Relaxed structures from a DFT study of an O vacancy holding one H in amorphous In-Ga oxide (In:Ga = 1:1)

They can include metastable forms and reference structures, such as a clean host or a free molecule. Learned potentials proposed many of the starting structures, and made any amorphous part.

A periodic cell (Ga36HIn36O107, charge +1), relaxed in HSE06:
180
Lattice="13.1988 0 0 0 13.1988 0 0 0 13.1988" pbc="T T T"
O 6.363 3.538 0.083
Ga 7.395 12.281 0.099
In 7.001 7.594 0.251
In 12.286 9.483 0.341
In 4.817 10.036 0.271
Ga 6.035 1.703 0.465
O 0.688 3.755 0.528
Ga 5.096 4.797 0.486
O 8.966 6.878 0.528
Ga 10.446 12.93 0.471
O 2.373 6.152 0.644
O 2.921 9.059 0.685
O 1.292 11.76 0.992
O 12.785 1.112 1.343
In 8.853 3.049 1.283
O 6.543 9.297 1.339
O 11.537 11.604 1.285
O 10.905 3.452 1.53
O 5.8 6.185 1.532
O 3.902 11.291 1.554
O 4.819 1 1.68
In 12.527 4.742 1.656
O 9.902 0.958 1.767
O 3.92 4.035 1.791
O 11.941 6.655 1.812
O 10.633 8.958 1.777
Ga 13.078 12.553 1.815
Ga 2.239 10.321 1.874
O 7.111 12.246 1.922
Ga 10.07 7.168 2.001
O 0.36 9.261 2.017
O 7.275 2.002 2.122
Ga 11.525 1.968 2.435
Ga 4.068 2.35 2.622
In 2.97 5.838 2.622
In 5.168 12.275 2.815
O 8.245 4.343 2.881
Ga 13.067 7.73 2.901
Ga 6.888 9.444 3.114
In 10.536 10.472 3.148
In 8.306 0.349 3.237
O 12.957 3.493 3.283
O 2.5 1.723 3.387
Ga 5.886 6.394 3.401
O 1.159 6.521 3.402
O 4.219 7.164 3.63
O 13.002 12.557 3.607
Ga 6.965 3.187 3.68
O 7.118 7.703 3.744
O 2.351 10.214 3.706
Ga 9.333 5.509 3.807
Ga 1.411 3.078 3.928
O 5.454 10.262 3.851
O 5.203 2.65 4.041
O 9.933 12.272 4.002
O 8.547 9.856 4.06
O 11.286 1.59 4.21
O 2.605 4.45 4.229
O 12.015 10.081 4.544
O 4.446 13.047 4.544
O 8.105 2.001 4.597
O 6.123 4.961 4.575
H 11.843 6.572 4.647
O 12.179 7.474 4.553
In 3.932 9.067 4.685
In 0.69 10.989 4.689
O 7.131 12.557 4.715
Ga 11.501 13.024 4.704
O 10.62 4.692 4.905
In 2.756 0.766 5.315
In 12.084 3.199 5.345
In 8.602 8.014 5.251
In 4.295 3.847 5.503
In 1.401 6.28 5.516
O 0.854 2.35 5.572
O 8.492 5.982 5.569
O 2.45 8.099 5.748
In 8.079 11.097 5.792
O 1.73 12.356 5.865
Ga 5.709 12.994 5.896
O 0.005 4.814 6.319
In 12.103 8.917 6.309
O 12.127 12.524 6.275
Ga 7.802 1.974 6.403
Ga 6.877 5.332 6.452
O 10.174 8.339 6.503
O 3.312 2.282 6.641
Ga 9.743 4.505 6.556
O 5.535 6.87 6.646
O 4.856 9.607 6.64
O 6.088 1.426 6.691
O 8.084 3.754 6.706
O 2.868 5.154 6.705
O 0.675 10.091 6.682
O 7.656 9.066 6.836
O 10.867 3.011 7.057
O 0.27 7.449 7.125
O 5.45 4.323 7.152
O 6.542 11.738 7.206
O 4.171 12.752 7.184
In 1.586 3.441 7.299
Ga 1.86 8.749 7.414
O 9.396 11.373 7.393
Ga 6.014 8.438 7.468
Ga 1.506 11.615 7.491
O 8.77 0.987 7.608
Ga 4.101 6.171 7.648
Ga 4.685 11.071 7.775
O 10.326 5.509 8.033
In 12.37 5.909 8.022
O 2.84 10.448 8.084
In 11.457 11.944 8.065
In 9.408 9.347 8.218
In 4.643 1.287 8.259
O 11.576 9.826 8.333
Ga 10.203 1.914 8.36
O 7.284 5.628 8.371
O 2.972 7.511 8.364
In 7.899 12.483 8.688
O 0.887 4.884 8.867
O 0.666 12.347 8.898
O 11.344 0.618 9.016
O 1.073 2.245 9.014
Ga 5.864 4.307 8.999
Ga 8.862 6.111 9.074
O 4.452 3.042 9.254
O 5.911 8.277 9.308
O 4.579 5.635 9.382
O 1.166 9.05 9.475
O 9.405 7.781 9.575
O 6.271 0.417 9.659
O 8.213 10.551 9.699
O 4.911 10.858 9.691
Ga 1.441 0.581 9.78
In 1.584 6.869 9.757
O 3.301 0.575 9.871
O 9.549 2.666 9.903
O 12.606 7.042 9.905
In 12.487 9.603 10.244
In 2.97 9.853 10.162
Ga 0.722 3.65 10.257
O 6.784 3.497 10.43
O 11.069 11.431 10.377
O 8.907 13.156 10.441
Ga 10.737 0.058 10.659
In 6.57 9.725 10.67
In 7.742 1.645 10.781
O 8.871 5.484 10.84
In 4.964 7.005 10.805
In 4.758 12.669 11.007
O 12.357 3.176 11.138
In 3.901 2.675 11.158
O 2.946 7.799 11.21
In 10.436 3.973 11.259
O 1.094 5.468 11.389
In 9.495 10.471 11.425
O 0.926 0.285 11.601
O 1.867 2.943 11.584
Ga 12.733 6.475 11.684
In 9.659 7.314 11.739
O 3.05 11.289 11.673
Ga 7.425 4.515 11.828
O 11.038 8.991 11.811
O 8.151 8.879 11.94
O 0.149 10.504 11.98
O 6.35 6.014 12.11
O 5.421 8.602 12.097
O 4.863 1.23 12.181
O 11.182 5.753 12.179
O 11.234 0.677 12.297
O 3.89 4.539 12.26
O 6.104 11.402 12.254
Ga 1.378 11.815 12.3
O 8.849 3.444 12.491
In 0.015 1.928 12.627
O 0.289 7.825 12.666
O 7.451 0.862 12.777
Ga 2.072 4.583 12.769
Ga 2.115 7.745 12.941
O 9.151 11.743 13.049

A periodic cell (Ga36HIn36O107, charge +1), relaxed in r2SCAN:
180
Lattice="13.1988 0 0 0 13.1988 0 0 0 13.1988" pbc="T T T"
In 6.869 7.55 0.126
In 4.761 10.105 0.147
O 6.179 3.412 0.189
In 12.334 9.635 0.315
Ga 10.491 12.785 0.265
Ga 5.984 1.542 0.489
O 0.547 3.811 0.531
Ga 4.841 4.652 0.547
O 2.436 6.097 0.67
O 3.03 9.001 0.747
O 11.848 11.689 0.839
O 1.538 11.835 1.032
O 8.857 7.076 1.058
O 6.475 9.278 1.181
O 12.96 1.148 1.277
In 8.946 2.805 1.287
O 10.971 3.365 1.271
O 5.646 6.115 1.343
O 9.721 0.779 1.448
In 12.307 4.988 1.403
O 4.026 11.179 1.709
Ga 0.003 12.572 1.71
O 4.775 0.932 1.754
O 7.088 12.031 1.751
O 3.772 3.951 1.895
O 0.572 9.4 1.877
Ga 2.331 10.278 1.946
O 10.854 9.266 2.101
O 11.882 6.808 2.224
O 7.287 1.818 2.261
Ga 11.982 2.27 2.355
Ga 10.145 7.572 2.413
H 7.778 7.157 2.62
Ga 3.942 2.266 2.678
In 2.809 5.878 2.682
O 8.276 4.207 2.805
In 8.42 0.003 2.934
Ga 6.991 9.499 2.858
In 5.235 12.289 2.887
Ga 13.148 8.038 2.961
O 12.944 3.699 3.163
Ga 5.729 6.27 3.202
O 7.143 7.507 3.287
O 2.33 1.763 3.384
O 13.109 12.498 3.51
Ga 6.742 3.108 3.57
O 1.154 6.793 3.581
O 4.202 7.198 3.567
O 10.053 12.216 3.71
O 2.473 10.126 3.823
O 11.251 1.637 3.855
Ga 1.288 3.195 3.954
O 8.423 9.827 3.987
O 5.694 10.151 3.99
In 10.624 10.214 3.969
O 5.088 2.358 4.152
O 5.859 4.763 4.187
O 2.519 4.529 4.309
O 12.636 9.086 4.386
O 7.009 12.64 4.45
Ga 8.911 4.354 4.492
Ga 11.531 13.058 4.471
In 0.709 10.908 4.681
O 4.289 12.883 4.677
In 4.03 8.983 4.774
In 8.992 7.693 4.896
O 7.896 2.831 5.056
In 2.545 0.748 5.258
O 10.543 4.255 5.287
O 0.822 2.31 5.549
O 8.283 5.809 5.512
O 11.817 11.281 5.462
In 4.418 3.814 5.569
In 1.502 6.17 5.569
In 7.224 10.667 5.589
Ga 5.773 0.064 5.679
In 11.936 2.665 5.656
O 2.863 7.777 6.046
O 10.336 8.88 5.995
O 1.35 12.495 5.96
O 11.474 0.665 6.153
O 0.138 4.722 6.378
In 12.312 9.082 6.52
O 3.301 2.201 6.617
O 7.799 8.861 6.596
O 5.228 9.543 6.61
O 5.612 6.699 6.655
O 0.996 10.053 6.667
O 5.972 1.46 6.791
O 3.089 5.003 6.775
Ga 7.527 2.495 6.856
Ga 7.155 5.494 6.981
O 6.301 11.935 7.039
Ga 10.04 4.501 7.061
O 0.351 7.436 7.083
O 9.12 11.55 7.084
O 5.942 4.013 7.215
In 1.639 3.364 7.343
In 11.176 12.219 7.317
O 3.681 12.532 7.434
Ga 1.963 8.654 7.504
Ga 1.917 11.636 7.493
O 8.371 4.039 7.57
Ga 4.038 6.354 7.579
Ga 6.351 8.171 7.561
O 11.201 3.183 7.684
O 8.604 1.272 7.762
Ga 4.747 10.966 7.766
O 10.525 6.047 7.884
In 9.425 9.612 7.87
In 12.574 5.809 8.044
O 3.031 10.17 8.105
O 11.637 10.301 8.147
In 4.431 1.118 8.258
O 7.68 6.703 8.283
In 7.83 12.524 8.519
Ga 10.186 1.901 8.558
O 2.965 7.427 8.591
O 11.245 0.421 8.937
O 1.098 4.811 8.909
O 1.021 2.12 9.03
O 0.929 12.082 9.019
Ga 5.555 4.015 9.07
O 4.117 2.935 9.248
O 4.766 5.629 9.218
Ga 9.288 6.732 9.165
O 5.697 8.348 9.276
O 1.16 9.021 9.447
O 9.857 8.426 9.481
O 8.13 10.551 9.513
O 6.178 0.435 9.572
O 4.976 10.897 9.667
Ga 1.398 0.485 9.842
O 12.56 6.805 9.946
In 1.514 6.855 9.92
In 12.875 10.441 9.91
O 3.255 0.539 10.024
O 9.515 2.579 10.139
Ga 0.682 3.608 10.246
In 3.061 9.733 10.205
O 8.825 13.06 10.325
O 6.677 3.424 10.432
In 6.593 9.705 10.613
Ga 10.648 13.075 10.594
In 7.708 1.549 10.717
O 9.371 5.789 10.744
In 4.942 6.968 10.732
O 11.142 11.31 10.673
O 12.274 3.206 11.048
In 4.822 12.597 10.985
In 3.702 2.45 11.219
In 9.606 10.016 11.164
O 2.935 7.75 11.289
In 10.397 4.023 11.354
O 1.03 5.436 11.456
O 0.908 0.187 11.63
O 1.714 2.851 11.63
Ga 12.674 6.533 11.764
O 8.128 8.576 11.814
O 3.238 11.18 11.776
O 6.408 5.975 11.944
O 0.439 10.42 11.893
Ga 7.137 4.315 11.99
O 5.378 8.592 12.007
O 11.171 0.72 12.142
O 4.825 1.109 12.235
O 3.781 4.388 12.244
O 11.002 8.75 12.178
O 6.173 11.341 12.159
In 9.725 7.139 12.339
Ga 1.542 11.788 12.375
In 13.062 1.891 12.536
O 8.748 3.73 12.623
O 11.336 5.645 12.656
O 7.436 0.822 12.751
Ga 1.959 4.536 12.806
O 0.3 7.753 12.845
O 9.217 11.565 12.8
Ga 2.122 7.741 13.035
Ga 7.53 12.164 13.14

A periodic cell (Ga36HIn36O107, charge +1), relaxed in HSE06:
180
Lattice="13.1988 0 0 0 13.1988 0 0 0 13.1988" pbc="T T T"
In 6.886 7.547 0.127
O 6.162 3.404 0.195
In 4.784 10.1 0.162
In 12.348 9.646 0.294
Ga 10.48 12.782 0.257
Ga 5.949 1.54 0.461
O 0.53 3.828 0.514
Ga 4.827 4.645 0.559
O 2.443 6.105 0.666
O 3.034 9.02 0.721
O 11.836 11.685 0.83
O 1.527 11.834 1.01
O 8.865 7.076 1.059
O 6.488 9.264 1.188
O 12.962 1.146 1.254
In 8.951 2.806 1.316
O 10.968 3.362 1.298
O 5.656 6.101 1.335
O 9.687 0.766 1.427
In 12.291 4.984 1.399
O 4.03 11.187 1.698
O 7.052 12.076 1.715
Ga 13.191 12.568 1.691
O 4.769 0.971 1.763
O 0.569 9.386 1.846
O 3.77 3.973 1.924
Ga 2.324 10.287 1.92
O 10.856 9.26 2.128
O 11.881 6.8 2.221
O 7.304 1.821 2.289
Ga 12.018 2.277 2.351
Ga 10.149 7.569 2.416
H 7.782 7.117 2.625
Ga 3.934 2.292 2.701
In 2.783 5.881 2.68
O 8.289 4.2 2.833
Ga 6.974 9.428 2.877
In 5.221 12.318 2.864
In 8.396 13.184 2.915
Ga 13.136 8.049 2.953
O 12.967 3.705 3.14
Ga 5.716 6.245 3.191
O 7.14 7.467 3.28
O 2.33 1.794 3.427
O 4.193 7.179 3.548
O 13.086 12.47 3.486
Ga 6.752 3.105 3.589
O 1.149 6.809 3.575
O 10.028 12.207 3.695
O 11.29 1.617 3.838
O 2.458 10.137 3.792
Ga 1.278 3.223 3.995
O 8.388 9.805 4.009
O 5.66 10.087 3.977
In 10.597 10.214 3.971
O 5.084 2.381 4.163
O 5.866 4.762 4.204
O 2.509 4.556 4.321
O 12.644 9.101 4.375
O 6.981 12.595 4.423
Ga 11.514 13.033 4.448
Ga 8.911 4.355 4.522
In 3.992 8.97 4.735
In 0.709 10.918 4.668
O 4.3 12.904 4.663
In 9.025 7.681 4.897
O 7.892 2.839 5.08
In 2.571 0.763 5.268
O 10.547 4.226 5.304
O 11.801 11.272 5.448
O 8.298 5.819 5.53
O 0.787 2.346 5.578
In 4.431 3.819 5.585
In 1.513 6.204 5.562
In 7.119 10.595 5.577
Ga 5.789 0.049 5.674
In 11.901 2.607 5.662
O 1.379 12.503 5.93
O 2.827 7.82 6.005
O 10.338 8.874 6.006
O 11.448 0.629 6.131
O 0.176 4.791 6.392
In 12.316 9.116 6.496
O 3.287 2.216 6.625
O 7.8 8.868 6.626
O 5.238 9.545 6.606
O 5.615 6.684 6.709
O 1.005 10.08 6.652
O 5.968 1.45 6.783
O 3.115 5 6.778
Ga 7.521 2.496 6.872
Ga 7.179 5.492 7.002
O 6.315 11.925 7.03
Ga 10.069 4.48 7.082
O 0.344 7.487 7.076
O 9.157 11.563 7.154
In 1.623 3.393 7.337
O 5.958 4.012 7.251
In 11.18 12.213 7.321
O 3.694 12.533 7.426
Ga 1.962 8.667 7.488
Ga 1.924 11.643 7.472
O 8.389 4.038 7.565
Ga 4.061 6.304 7.639
Ga 6.358 8.164 7.579
O 11.196 3.134 7.675
O 8.58 1.279 7.794
Ga 4.75 10.965 7.765
O 10.554 6.012 7.918
In 9.429 9.622 7.868
In 12.605 5.868 8.041
O 3.035 10.174 8.094
O 11.666 10.308 8.132
In 4.437 1.117 8.252
O 7.7 6.697 8.303
In 7.834 12.511 8.528
Ga 10.171 1.887 8.581
O 2.945 7.407 8.553
O 11.239 0.413 8.938
O 1.084 4.813 8.916
O 1.022 2.131 9.021
O 0.932 12.096 8.992
Ga 5.574 4.008 9.104
Ga 9.311 6.736 9.171
O 4.158 2.909 9.277
O 4.759 5.609 9.277
O 5.706 8.342 9.292
O 9.864 8.437 9.464
O 1.184 9.039 9.451
O 8.122 10.547 9.541
O 6.177 0.421 9.573
O 4.973 10.888 9.663
Ga 1.398 0.492 9.82
O 12.598 6.828 9.948
In 1.534 6.874 9.928
In 12.886 10.451 9.888
O 3.253 0.535 10.002
O 9.513 2.585 10.156
Ga 0.664 3.605 10.236
In 3.065 9.749 10.192
O 8.829 13.072 10.314
O 6.708 3.426 10.451
In 6.592 9.707 10.623
O 11.131 11.286 10.64
Ga 10.647 13.049 10.588
In 7.707 1.544 10.698
O 9.409 5.808 10.756
In 4.973 6.979 10.751
In 4.812 12.593 10.973
O 12.264 3.223 11.063
In 3.668 2.43 11.22
In 9.605 10.004 11.161
O 2.967 7.761 11.273
In 10.385 4.028 11.365
O 1.052 5.452 11.449
O 0.917 0.2 11.609
O 1.693 2.853 11.618
O 3.225 11.186 11.747
Ga 12.695 6.528 11.76
O 8.138 8.564 11.815
O 0.415 10.454 11.873
Ga 7.137 4.305 12.021
O 6.418 5.971 11.956
O 5.401 8.594 12.021
O 11.184 0.692 12.129
O 4.776 1.088 12.235
O 10.986 8.763 12.207
O 6.156 11.341 12.154
O 3.764 4.344 12.274
In 9.741 7.143 12.354
Ga 1.541 11.799 12.353
In 13.057 1.883 12.516
O 7.396 0.83 12.719
O 8.755 3.75 12.66
O 11.354 5.657 12.654
Ga 1.948 4.541 12.803
O 0.324 7.775 12.801
O 9.201 11.579 12.778
Ga 2.139 7.744 13.021
Ga 7.518 12.181 13.116
